Relaxed structures from a DFT study of these cases:
- tetrakis(dimethylamido)hafnium adsorbed on a full inhibitor layer of butylphosphonic acid (bound by BuPO3H2 + OH* → PC4H10O3* + H2O; 3.4 per nm²), less one molecule per cell, on amorphous SiO2 with 4.1 OH per nm²
- the reaction O-H* + Hf(NMe2)4 → O-Hf(NMe2)3* + HNMe2 (Hf(NMe2)4 = tetrakis(dimethylamido)hafnium) at a full inhibitor layer of butylphosphonic acid (bound by BuPO3H2 + OH* → PC4H10O3* + H2O; 3.4 per nm²), less one molecule per cell, on amorphous SiO2 with 4.1 OH per nm²
- the reaction [C4H9O3P]H* + Hf(NMe2)4 → [C4H9O3P]Hf(NMe2)3* + HNMe2 (Hf(NMe2)4 = tetrakis(dimethylamido)hafnium) at a full inhibitor layer of butylphosphonic acid (bound by BuPO3H2 + OH* → PC4H10O3* + H2O; 3.4 per nm²), less one molecule per cell, on amorphous SiO2 with 4.1 OH per nm²
- the reaction O-H* + Hf(NMe2)4 → O-Hf(NMe2)3* + HNMe2 (Hf(NMe2)4 = tetrakis(dimethylamido)hafnium) at a full inhibitor layer of butylphosphonic acid (bound by BuPO3H2 + OH* → PC4H10O3* + H2O; 3.4 per nm²) on amorphous SiO2 with 4.1 OH per nm²
- the reaction [C4H9O3P]H* + Hf(NMe2)4 → [C4H9O3P]Hf(NMe2)3* + HNMe2 (Hf(NMe2)4 = tetrakis(dimethylamido)hafnium) at a full inhibitor layer of butylphosphonic acid (bound by BuPO3H2 + OH* → PC4H10O3* + H2O; 3.4 per nm²) on amorphous SiO2 with 4.1 OH per nm²
- tetrakis(dimethylamido)hafnium adsorbed on a full inhibitor layer of butylphosphonic acid (bound by BuPO3H2 + OH* → PC4H10O3* + H2O; 3.4 per nm²) on amorphous SiO2 with 4.1 OH per nm²

They can include metastable forms and reference structures, such as a clean host or a free molecule. Learned potentials proposed many of the starting structures, and made any amorphous part.

A slab (C26H74HfN3O70P5Si29), relaxed in r2SCAN+rVV10 with the first 34 atoms held:
208
Lattice="12.0481 0 0 -0.1842 12.0409 0 0 0 32.5" pbc="T T F"
H 6.495 8.504 6
H 1.397 2.37 6.221
H 5.891 4.253 6.189
H 11.44 11.547 6.236
O 0.269 11.591 6.618
O 0.771 2.226 6.933
O 8.161 3.645 7.092
H 10.633 4.226 7.212
Si 6.606 3.958 7.436
Si 6.571 8.685 7.449
Si 0.771 0.764 7.654
O 7.192 10.182 7.744
H 2.94 4.14 7.884
Si 9.444 3.98 8.027
O 5.941 2.668 8.148
O 7.549 7.546 8.092
O 5.076 8.57 8.086
O 2.237 0.405 8.21
O 6.488 5.182 8.481
O 9.145 0.083 8.704
O 11.695 0.874 8.784
O 9.067 5.368 8.81
O 3.884 10.753 8.875
O 9.703 2.679 8.951
Si 7.654 6.183 8.968
Si 7.948 10.878 9.001
Si 3.326 0.06 9.347
Si 10.2 1.178 9.301
Si 4.285 9.267 9.312
O 8.806 9.659 9.647
O 2.968 8.441 9.835
O 6.863 11.426 10.101
O 5.329 9.28 10.562
O 2.308 11.819 10.685
Si 3.006 4.302 9.336
O 3.002 5.895 9.504
O 4.47 1.164 9.661
Si 5.36 2.518 9.665
O 4.375 3.746 9.985
O 1.792 3.609 10.159
O 7.315 6.461 10.515
Si 2.852 7.037 10.604
O 6.527 2.636 10.795
O 10.331 1.089 10.9
Si 9.197 9.474 11.214
O 1.413 6.83 11.333
O 10.683 10.01 11.457
O 11.72 3.272 11.55
O 4.133 7.054 11.619
Si 1.285 3.321 11.673
O 9.037 7.959 11.738
Si 7.108 11.483 11.712
O 9.039 3.168 11.761
Si 10.447 2.353 11.921
Si 4.998 8.414 11.934
Si 7.599 2.449 11.998
Si 7.692 7.074 11.952
Si 1.988 0.308 12.119
O 7.924 0.87 12.059
O 8.183 10.362 12.097
O 1.967 1.939 12.212
O 0.292 11.858 12.291
O 6.458 7.993 12.485
O 1.658 4.588 12.655
Si 11.442 10.613 12.743
O 5.866 11.291 12.742
Si 1.13 6.123 12.77
O 4.005 9.258 12.901
O 8.01 5.893 12.998
O 0.341 9.385 13.215
O 11.647 6.159 13.338
O 2.693 11.605 13.253
O 10.748 1.781 13.388
O 7.103 2.813 13.499
O 1.888 7.145 13.813
O 10.414 11.203 13.865
Si 3.328 10.289 13.957
H 4.212 6.467 14.194
Si 1.106 8.506 14.335
Si 10.289 0.663 14.448
Si 5.876 11.367 14.382
Si 8.494 5.565 14.499
O 5.114 6.661 14.49
O 9.235 4.158 14.623
O 8.75 0.981 14.78
Si 7.413 1.901 14.823
O 6.198 0.831 14.892
Si 11.224 6.551 14.875
O 2.258 9.488 14.898
O 7.053 10.388 14.931
O 4.48 10.802 14.948
O 9.602 6.72 14.966
O -0.089 7.956 15.296
O 5.033 4.288 15.395
H 9.634 3.926 15.531
O 7.19 5.728 15.482
P 5.62 5.635 15.592
O 11.236 0.867 15.753
H 8.648 8.093 15.796
O 11.803 5.432 15.888
O 7.402 2.772 16.188
O 7.827 8.397 16.223
P 7.594 9.949 16.357
H 3.741 7.807 16.54
H 3.098 6.172 16.598
H 5.109 3.374 16.684
H 11.197 10.395 16.671
O 8.818 10.699 16.711
O 10.297 3.71 16.912
H 2.581 1.037 17.039
C 3.75 6.88 17.125
C 5.187 6.339 17.175
H 5.429 9.429 17.174
H 0.723 10.971 17.242
P 11.311 0.611 17.307
P 11.29 4.768 17.265
H 5.901 7.122 17.44
O 5.305 2.85 17.521
C 6.26 10.049 17.526
C 11.698 10.96 17.459
H 5.936 11.094 17.529
H 9.264 0.055 17.571
P 6.799 2.371 17.621
H 4.185 0.718 17.706
H 10.862 7.085 17.8
H 1.125 7.322 17.837
C 3.112 0.676 17.924
O 9.887 0.754 17.916
O 0.177 1.607 17.925
H 5.266 5.538 17.918
H 9.426 6.071 17.938
O 6.947 0.944 17.955
O 0.497 4.35 18.009
H 1.977 8.867 17.966
H 2.67 11.652 18.07
C 10.495 6.122 18.175
C 1.85 7.884 18.433
C 3.167 7.13 18.507
H 8.684 3.443 18.555
H 7.26 4.483 18.593
H 11.617 9.251 18.737
C 7.614 3.462 18.778
C 11.415 10.324 18.822
C 6.716 9.655 18.934
H 3.007 6.167 19.001
H 6.926 8.579 18.976
H 10.346 10.415 19.045
N 2.781 1.459 19.095
H 3.888 7.69 19.115
H 7.657 10.164 19.164
Hf 1.312 2.866 19.295
H 1.425 8.037 19.426
H 10.417 2.502 19.681
H 4.379 3.598 19.667
C 10.716 6.047 19.688
H 4.702 9.633 19.698
H 1.255 10.803 19.723
H 11.77 6.253 19.898
H 4.637 1.107 20.044
H 10.534 5.027 20.045
C 5.682 10.032 19.985
C 0.191 10.897 19.967
H 5.578 11.121 19.986
H 9.992 8.035 20.103
H 0.007 11.971 20.068
C 3.556 1.006 20.229
C 7.321 3.03 20.219
H 6.284 2.697 20.319
H 8.778 6.78 20.262
N 2.504 4.144 20.423
H 4.327 5.227 20.375
H 3.183 11.983 20.447
H 7.94 2.158 20.452
C 3.948 4.195 20.471
C 9.83 7.014 20.466
C 10.728 2.273 20.703
H 10.404 1.239 20.908
N 0.106 2.442 20.874
H 6.888 4.973 21.025
H 3.314 1.579 21.126
H 8.584 4.538 21.078
C 7.575 4.142 21.227
H 2.195 6.105 21.185
H 0.126 9.128 21.223
C -0.099 10.196 21.285
H 10.169 2.929 21.387
H 4.336 3.821 21.434
C 1.953 5.052 21.409
H 6.139 8.442 21.391
C 6.06 9.533 21.372
H 0.867 4.958 21.466
H 10.894 10.292 21.559
H 7.027 9.937 21.68
C 10.092 6.945 21.964
H 5.322 9.829 22.119
H 0.495 10.614 22.1
C 0.498 2.186 22.241
H 11.124 7.221 22.194
H 9.934 5.932 22.343
H 1.567 2.359 22.376
H 2.358 4.848 22.414
H 0.277 1.15 22.538
H 9.435 7.615 22.52
C 7.411 3.674 22.665
H 6.404 3.284 22.836
H -0.04 2.844 22.941
H 8.117 2.874 22.897
H 7.578 4.487 23.374

A slab (C24H72HfN4O68P4Si29), relaxed in r2SCAN+rVV10 with the first 34 atoms held:
202
Lattice="12.0481 0 0 -0.1842 12.0409 0 0 0 30" pbc="T T F"
H 6.495 8.504 6
H 1.397 2.37 6.221
H 5.891 4.253 6.189
H 11.44 11.547 6.236
O 0.269 11.591 6.618
O 0.771 2.226 6.933
O 8.161 3.645 7.092
H 10.633 4.226 7.212
Si 6.606 3.958 7.436
Si 6.571 8.685 7.449
Si 0.771 0.764 7.654
O 7.192 10.182 7.744
H 2.94 4.14 7.884
Si 9.444 3.98 8.027
O 5.941 2.668 8.148
O 7.549 7.546 8.092
O 5.076 8.57 8.086
O 2.237 0.405 8.21
O 6.488 5.182 8.481
O 9.145 0.083 8.704
O 11.695 0.874 8.784
O 9.067 5.368 8.81
O 3.884 10.753 8.875
O 9.703 2.679 8.951
Si 7.654 6.183 8.968
Si 7.948 10.878 9.001
Si 3.326 0.06 9.346
Si 10.2 1.178 9.301
Si 4.285 9.267 9.312
O 8.806 9.659 9.647
O 2.968 8.441 9.835
O 6.863 11.426 10.101
O 5.329 9.28 10.562
O 2.308 11.819 10.685
Si 3.009 4.296 9.337
O 2.992 5.89 9.495
O 4.47 1.165 9.658
Si 5.365 2.514 9.672
O 4.383 3.748 9.986
O 1.8 3.596 10.162
O 7.307 6.462 10.513
Si 2.857 7.032 10.598
O 6.519 2.607 10.824
O 10.33 1.095 10.902
Si 9.203 9.471 11.208
O 1.422 6.828 11.337
O 11.71 3.276 11.538
O 10.684 10.012 11.469
O 4.147 7.036 11.597
Si 1.278 3.311 11.672
O 9.031 7.958 11.729
Si 7.093 11.479 11.706
O 9.016 3.161 11.815
Si 10.437 2.36 11.921
Si 7.674 7.089 11.943
Si 4.981 8.411 11.927
Si 7.582 2.416 12.042
Si 2.012 0.292 12.139
O 7.951 0.843 12.071
O 8.172 10.345 12.1
O 1.95 1.925 12.216
O 0.324 11.816 12.341
O 6.448 8.014 12.482
O 1.648 4.577 12.656
O 5.843 11.291 12.71
Si 1.144 6.12 12.773
O 3.947 9.26 12.836
Si 11.436 10.594 12.772
O 7.971 5.934 13.017
O 11.663 6.183 13.341
O 0.279 9.34 13.279
O 2.742 11.617 13.275
O 10.755 1.802 13.392
O 7.06 2.716 13.549
O 1.921 7.138 13.812
O 10.373 11.212 13.853
Si 3.361 10.275 13.959
H 7.81 10.028 14.08
H 3.973 6.808 14.382
Si 1.127 8.486 14.362
Si 5.967 11.225 14.368
Si 10.313 0.68 14.453
Si 8.382 5.83 14.574
O 4.879 7.088 14.595
O 7.192 10.263 14.781
O 8.799 1.024 14.863
Si 7.381 1.818 14.884
O 8.883 4.343 14.867
Si 11.202 6.571 14.868
O 9.615 6.86 14.919
O 2.267 9.492 14.891
O 4.568 10.663 14.938
O 6.254 0.672 14.955
O 0 7.883 15.373
O 7.103 6.353 15.463
O 11.315 0.816 15.724
H 9.283 4.125 15.749
O 5.044 4.817 15.702
P 5.553 6.204 15.731
O 11.642 5.334 15.826
O 7.275 2.684 16.249
H 4.895 3.632 16.714
H 3.265 7.626 16.741
H 10.539 10.554 16.956
O 10.111 3.835 17.131
H 5.752 8.087 17.103
C 5.297 7.102 17.246
P 11.318 0.755 17.314
O 5.011 2.858 17.346
P 11.336 4.701 17.253
H 6.454 9.932 17.253
H 7.329 11.466 17.339
H 3.384 0.839 17.532
H 9.884 2.295 17.61
P 6.517 2.607 17.647
C 3.816 7.238 17.606
H 8.174 9.934 17.615
H 0.118 10.727 17.62
H 0.539 2.908 17.727
O 0.565 3.973 17.679
C 11.127 11.06 17.729
H 4.289 11.492 17.678
O 9.931 1.31 17.775
O 0.447 1.516 17.815
H 7.317 4.827 17.801
H 3.396 6.251 17.832
C 7.235 10.485 17.803
H 5.854 6.608 18.047
H 10.155 6.583 18.032
C 3.689 0.017 18.195
H 11.897 6.792 18.212
O 6.747 1.314 18.333
H 1.542 8.663 18.284
H 2.63 11.39 18.305
C 11.077 6.082 18.354
C 7.191 4.013 18.523
H 4.012 9.168 18.541
H 8.198 3.728 18.84
C 3.597 8.183 18.783
C 2.125 8.31 19.142
C 10.573 10.722 19.117
H 10.587 9.63 19.214
N 6.95 10.594 19.213
H 9.521 11.022 19.174
H 5.365 4.787 19.381
N 4.16 0.493 19.474
H 1.718 7.343 19.451
H 6.462 8.538 19.469
H 2.941 2.219 19.558
C 6.354 4.459 19.721
H 4.159 7.823 19.652
H 8.173 8.934 19.679
C 10.975 5.654 19.82
H 7.306 6.393 19.791
H 10.202 4.884 19.929
C 7.149 9.312 19.853
H 1.973 9.013 19.962
Hf 6.055 0.092 20.136
C 3.185 1.318 20.143
H 8.839 1.367 20.096
H 11.918 5.188 20.123
H 11.468 0.386 20.226
H 0.355 11.083 20.2
H 2.234 0.785 20.309
C 11.339 11.335 20.281
H 6.188 3.603 20.384
H 9.708 7.28 20.43
C 7.047 5.583 20.485
H 11.423 7.6 20.608
C 10.657 6.827 20.739
H 7.999 5.204 20.873
H 6.991 9.376 20.929
C 8.495 1.798 21.04
H 8.63 2.895 20.977
H 3.559 1.635 21.122
H 3.265 10.7 21.102
N 7.124 1.436 21.309
H 5.278 6.573 21.258
C 6.21 6.137 21.627
C 10.781 10.855 21.614
H 10.896 9.773 21.718
H 9.715 11.082 21.688
H 9.178 1.457 21.838
N 5.203 11.075 21.787
C 3.918 10.432 21.934
H 4.008 9.33 21.963
C 10.581 6.415 22.202
H 6.745 6.917 22.171
H 5.947 5.349 22.337
H 9.824 5.642 22.353
H 11.536 6.012 22.546
H 11.288 11.328 22.456
C 6.688 1.982 22.572
H 6.737 3.085 22.582
H 5.658 1.687 22.786
H 10.325 7.262 22.84
H 7.026 11.229 22.819
H 3.419 10.725 22.874
C 6.042 10.766 22.924
H 6.192 9.678 23.042
H 7.315 1.637 23.412
H 5.6 11.122 23.869

A slab (C24H72HfN4O68P4Si29), relaxed in r2SCAN+rVV10 with the first 34 atoms held:
202
Lattice="12.0481 0 0 -0.1842 12.0409 0 0 0 30" pbc="T T F"
H 6.495 8.504 6
H 1.397 2.37 6.221
H 5.891 4.253 6.189
H 11.44 11.547 6.236
O 0.269 11.591 6.618
O 0.771 2.226 6.933
O 8.161 3.645 7.092
H 10.633 4.226 7.212
Si 6.606 3.958 7.436
Si 6.571 8.685 7.449
Si 0.771 0.764 7.654
O 7.192 10.182 7.744
H 2.94 4.14 7.884
Si 9.444 3.98 8.027
O 5.941 2.668 8.148
O 7.549 7.546 8.092
O 5.076 8.57 8.086
O 2.237 0.405 8.21
O 6.488 5.182 8.481
O 9.145 0.083 8.704
O 11.695 0.874 8.784
O 9.067 5.368 8.81
O 3.884 10.753 8.875
O 9.703 2.679 8.951
Si 7.654 6.183 8.968
Si 7.948 10.878 9.001
Si 3.326 0.06 9.346
Si 10.2 1.178 9.301
Si 4.285 9.267 9.312
O 8.806 9.659 9.647
O 2.968 8.441 9.835
O 6.863 11.426 10.101
O 5.329 9.28 10.562
O 2.308 11.819 10.685
Si 3.01 4.296 9.336
O 2.995 5.89 9.49
O 4.47 1.164 9.657
Si 5.367 2.513 9.674
O 4.383 3.747 9.987
O 1.798 3.6 10.162
O 7.316 6.454 10.518
Si 2.857 7.031 10.593
O 6.514 2.604 10.836
O 10.329 1.094 10.901
Si 9.208 9.468 11.206
O 1.418 6.826 11.324
O 11.706 3.276 11.537
O 10.691 10.011 11.455
O 4.148 7.035 11.591
Si 1.274 3.312 11.671
O 9.04 7.955 11.727
Si 7.098 11.473 11.707
O 9.012 3.16 11.815
Si 10.433 2.359 11.919
Si 7.68 7.091 11.946
Si 4.985 8.408 11.925
Si 2.015 0.295 12.139
O 7.952 0.838 12.074
Si 7.581 2.41 12.051
O 8.181 10.344 12.1
O 1.949 1.928 12.216
O 0.329 11.815 12.344
O 6.458 8.027 12.47
O 1.638 4.581 12.654
O 5.852 11.279 12.716
Si 1.13 6.124 12.76
O 3.95 9.259 12.833
Si 11.44 10.589 12.761
O 7.966 5.95 13.041
O 11.649 6.199 13.329
O 0.281 9.333 13.265
O 2.753 11.623 13.272
O 10.749 1.8 13.389
O 7.079 2.703 13.567
O 1.917 7.135 13.797
O 10.371 11.202 13.838
Si 3.366 10.277 13.952
H 7.834 10.023 14.117
H 3.983 6.664 14.248
Si 10.328 0.668 14.448
O 4.9 6.926 14.424
Si 1.129 8.485 14.351
Si 5.974 11.207 14.373
Si 8.37 5.863 14.601
O 7.182 10.229 14.797
O 8.819 1.005 14.881
Si 7.398 1.798 14.899
O 8.857 4.375 14.91
Si 11.2 6.583 14.862
O 9.615 6.882 14.931
O 2.265 9.495 14.877
O 4.57 10.65 14.94
O 6.27 0.653 14.962
O 0.006 7.889 15.368
O 7.09 6.411 15.485
O 11.366 0.793 15.688
P 5.536 6.194 15.684
H 9.277 4.145 15.778
O 5.114 4.781 15.751
O 11.651 5.34 15.804
O 7.297 2.651 16.269
H 3.031 6.954 16.356
H 4.913 3.602 16.759
H 5.345 8.229 16.834
H 0.111 10.638 17.025
O 10.183 3.798 17.129
C 5.066 7.199 17.079
P 11.405 4.67 17.225
P 11.46 0.729 17.274
C 3.547 7.081 17.315
H 10.414 10.598 17.288
O 5.036 2.824 17.381
H 3.154 9.188 17.403
H 6.777 9.717 17.38
H 7.219 11.437 17.374
H 3.544 0.761 17.565
H 10.009 2.245 17.624
H 0.657 2.886 17.634
O 0.662 3.952 17.581
O 0.601 1.502 17.724
P 6.549 2.599 17.673
C 11.352 11.03 17.654
O 10.086 1.262 17.795
H 7.309 4.832 17.751
H 8.419 10.197 17.771
H 4.358 11.361 17.837
H 3.34 6.17 17.885
C 7.361 10.495 17.9
H 5.641 6.909 17.962
C 2.961 8.303 18.018
H 10.303 6.584 18.064
H 1.87 8.19 18.052
H 0.005 6.686 18.276
C 3.586 12.001 18.283
O 6.793 1.321 18.384
C 11.19 6.018 18.375
H 2.672 11.39 18.384
C 7.213 4.038 18.5
H 8.23 3.778 18.806
C 11.587 10.66 19.123
H 11.54 9.567 19.191
N 7.002 10.6 19.291
H 5.405 4.852 19.355
C 3.495 8.529 19.423
H 4.564 8.758 19.422
H 0.558 10.946 19.406
H 3.03 2.231 19.519
H 6.786 8.502 19.479
N 4.211 0.476 19.558
C 6.39 4.511 19.697
H 7.401 6.414 19.723
H 9.566 11.148 19.729
C 11.042 5.533 19.819
H 10.21 4.823 19.885
H 8.393 9.115 19.879
H 2.998 9.375 19.897
C 7.313 9.353 19.948
H 8.828 1.555 20.032
H 11.943 4.983 20.109
H 3.335 7.649 20.052
C 10.59 11.274 20.1
Hf 6.116 0.11 20.21
H 10.943 0.313 20.152
C 3.238 1.356 20.155
H 2.27 0.852 20.32
H 6.213 3.669 20.374
C 7.106 5.635 20.438
H 9.898 7.224 20.488
H 11.631 7.402 20.698
C 10.806 6.686 20.787
H 8.039 5.239 20.852
C 8.517 1.933 21.008
H 8.623 3.035 20.996
H 7.035 9.37 21.001
H 3.591 1.715 21.127
H 5.374 6.728 21.15
N 7.169 1.525 21.32
H 10.492 9.604 21.479
C 10.714 10.675 21.492
H 3.288 10.962 21.529
C 6.27 6.249 21.551
H 9.244 1.57 21.757
H 11.724 10.802 21.892
N 5.331 11.163 21.925
H 6.831 7.008 22.098
C 10.681 6.221 22.23
H 10.017 11.148 22.186
H 5.951 5.486 22.264
H 9.856 5.514 22.346
C 4.019 10.678 22.286
H 3.998 9.579 22.389
C 6.768 2.049 22.604
H 6.768 3.153 22.612
H 11.594 5.72 22.56
H 7.272 11.231 22.729
H 5.764 1.71 22.865
H 10.498 7.06 22.902
C 6.276 10.852 22.975
H 6.362 9.764 23.143
H 3.689 11.088 23.255
H 7.449 1.734 23.412
H 5.979 11.294 23.94

A slab (C24H72HfN4O68P4Si29), relaxed in r2SCAN+rVV10 with the first 34 atoms held:
202
Lattice="12.0481 0 0 -0.1842 12.0409 0 0 0 30" pbc="T T F"
H 6.495 8.504 6
H 1.397 2.37 6.221
H 5.891 4.253 6.189
H 11.44 11.547 6.236
O 0.269 11.591 6.618
O 0.771 2.226 6.933
O 8.161 3.645 7.092
H 10.633 4.226 7.212
Si 6.606 3.958 7.436
Si 6.571 8.685 7.449
Si 0.771 0.764 7.654
O 7.192 10.182 7.744
H 2.94 4.14 7.884
Si 9.444 3.98 8.027
O 5.941 2.668 8.148
O 7.549 7.546 8.092
O 5.076 8.57 8.086
O 2.237 0.405 8.21
O 6.488 5.182 8.481
O 9.145 0.083 8.704
O 11.695 0.874 8.784
O 9.067 5.368 8.81
O 3.884 10.753 8.875
O 9.703 2.679 8.951
Si 7.654 6.183 8.968
Si 7.948 10.878 9.001
Si 3.326 0.06 9.346
Si 10.2 1.178 9.301
Si 4.285 9.267 9.312
O 8.806 9.659 9.647
O 2.968 8.441 9.835
O 6.863 11.426 10.101
O 5.329 9.28 10.562
O 2.308 11.819 10.685
Si 3.008 4.296 9.336
O 2.991 5.89 9.496
O 4.47 1.164 9.657
Si 5.365 2.514 9.672
O 4.382 3.748 9.985
O 1.799 3.595 10.161
O 7.31 6.461 10.513
Si 2.857 7.032 10.598
O 6.518 2.606 10.825
O 10.33 1.095 10.902
Si 9.204 9.471 11.208
O 1.422 6.829 11.337
O 11.708 3.277 11.537
O 10.684 10.015 11.47
O 4.148 7.036 11.596
Si 1.276 3.311 11.671
O 9.034 7.958 11.728
Si 7.093 11.478 11.706
O 9.014 3.161 11.815
Si 10.436 2.36 11.92
Si 7.675 7.09 11.943
Si 4.982 8.412 11.927
Si 7.581 2.414 12.042
Si 2.013 0.292 12.14
O 7.95 0.842 12.072
O 8.173 10.345 12.101
O 1.948 1.925 12.216
O 0.327 11.813 12.345
O 6.45 8.017 12.478
O 1.647 4.577 12.653
O 5.843 11.287 12.711
Si 1.144 6.12 12.773
O 3.945 9.262 12.833
Si 11.435 10.593 12.775
O 7.97 5.938 13.021
O 11.665 6.181 13.345
O 0.272 9.336 13.284
O 2.746 11.62 13.275
O 10.754 1.804 13.391
O 7.061 2.714 13.55
O 1.923 7.139 13.808
O 10.373 11.214 13.855
Si 3.362 10.275 13.958
H 7.818 10.03 14.081
H 3.984 6.812 14.367
Si 1.127 8.483 14.363
Si 5.969 11.218 14.369
Si 10.316 0.684 14.454
Si 8.383 5.836 14.577
O 4.889 7.098 14.575
O 7.191 10.251 14.779
O 8.803 1.026 14.867
Si 7.381 1.816 14.885
O 8.88 4.348 14.87
Si 11.204 6.569 14.872
O 9.618 6.864 14.92
O 2.265 9.494 14.888
O 4.57 10.655 14.939
O 6.259 0.666 14.956
O 0.005 7.878 15.377
O 7.107 6.366 15.467
O 11.324 0.824 15.721
O 5.035 4.855 15.735
P 5.556 6.238 15.735
H 9.279 4.126 15.753
O 11.637 5.331 15.832
O 7.269 2.684 16.248
H 4.879 3.648 16.717
H 3.264 7.688 16.729
H 10.619 10.535 16.908
O 10.108 3.826 17.135
H 5.744 8.16 17.056
C 5.301 7.173 17.225
P 11.326 0.749 17.311
O 4.997 2.859 17.33
P 11.33 4.696 17.258
H 6.388 10.034 17.254
H 7.357 11.51 17.331
H 8.118 9.926 17.546
H 9.881 2.277 17.611
P 6.501 2.615 17.64
C 3.819 7.297 17.59
H 3.339 0.885 17.722
H 0.537 2.908 17.735
O 0.562 3.972 17.686
H 0.156 10.743 17.659
C 11.153 11.049 17.715
H 4.327 11.601 17.739
O 9.932 1.291 17.771
O 0.447 1.515 17.822
H 7.312 4.834 17.793
H 3.407 6.304 17.807
C 7.223 10.528 17.781
H 10.156 6.589 18.027
H 5.867 6.706 18.036
H 11.898 6.78 18.227
C 3.716 0.042 18.319
O 6.725 1.325 18.335
H 1.534 8.691 18.289
C 11.069 6.078 18.359
H 2.701 11.358 18.413
C 7.168 4.024 18.517
H 4.003 9.22 18.543
C 3.597 8.229 18.776
H 8.167 3.734 18.855
C 2.125 8.341 19.143
H 10.542 9.593 19.145
C 10.532 10.686 19.067
H 9.479 10.985 19.079
N 7.002 10.626 19.205
H 5.334 4.825 19.331
H 1.728 7.369 19.453
H 6.432 8.59 19.475
N 4.202 0.462 19.613
H 4.164 7.866 19.639
H 8.169 8.903 19.569
C 6.309 4.48 19.696
C 10.946 5.648 19.823
H 7.294 6.397 19.802
C 7.179 9.327 19.818
H 2.816 2.038 19.884
H 10.158 4.892 19.921
H 1.97 9.042 19.966
H 8.933 1.388 20.087
H 11.877 5.164 20.133
Hf 6.145 0.124 20.178
H 11.408 0.33 20.221
H 0.24 10.983 20.286
C 11.232 11.277 20.282
C 3.179 1.125 20.382
H 6.112 3.626 20.353
H 9.7 7.291 20.437
H 2.297 0.48 20.535
C 6.996 5.591 20.485
H 11.419 7.587 20.618
C 10.643 6.823 20.745
H 8.736 2.938 20.932
H 7.927 5.194 20.906
H 7.1 9.384 20.903
C 8.596 1.843 21.022
H 3.564 10.453 21.128
H 5.212 6.597 21.194
N 7.224 1.494 21.305
H 3.56 1.402 21.37
C 6.128 6.157 21.597
C 10.549 10.826 21.567
H 9.492 11.103 21.556
H 10.602 9.739 21.676
H 9.28 1.516 21.824
H 4.491 9.17 21.938
N 5.424 11.073 21.856
C 4.242 10.247 21.958
C 10.561 6.404 22.205
H 6.649 6.937 22.154
H 5.835 5.375 22.302
H 9.783 5.652 22.355
H 11.009 11.275 22.449
C 6.789 2.081 22.549
H 6.834 3.184 22.521
H 11.506 5.973 22.542
H 5.76 1.791 22.776
H 10.331 7.254 22.851
H 3.699 10.423 22.901
H 7.188 11.447 22.93
C 6.286 10.836 22.993
H 6.6 9.779 23.061
H 7.418 1.766 23.398
H 5.781 11.068 23.945
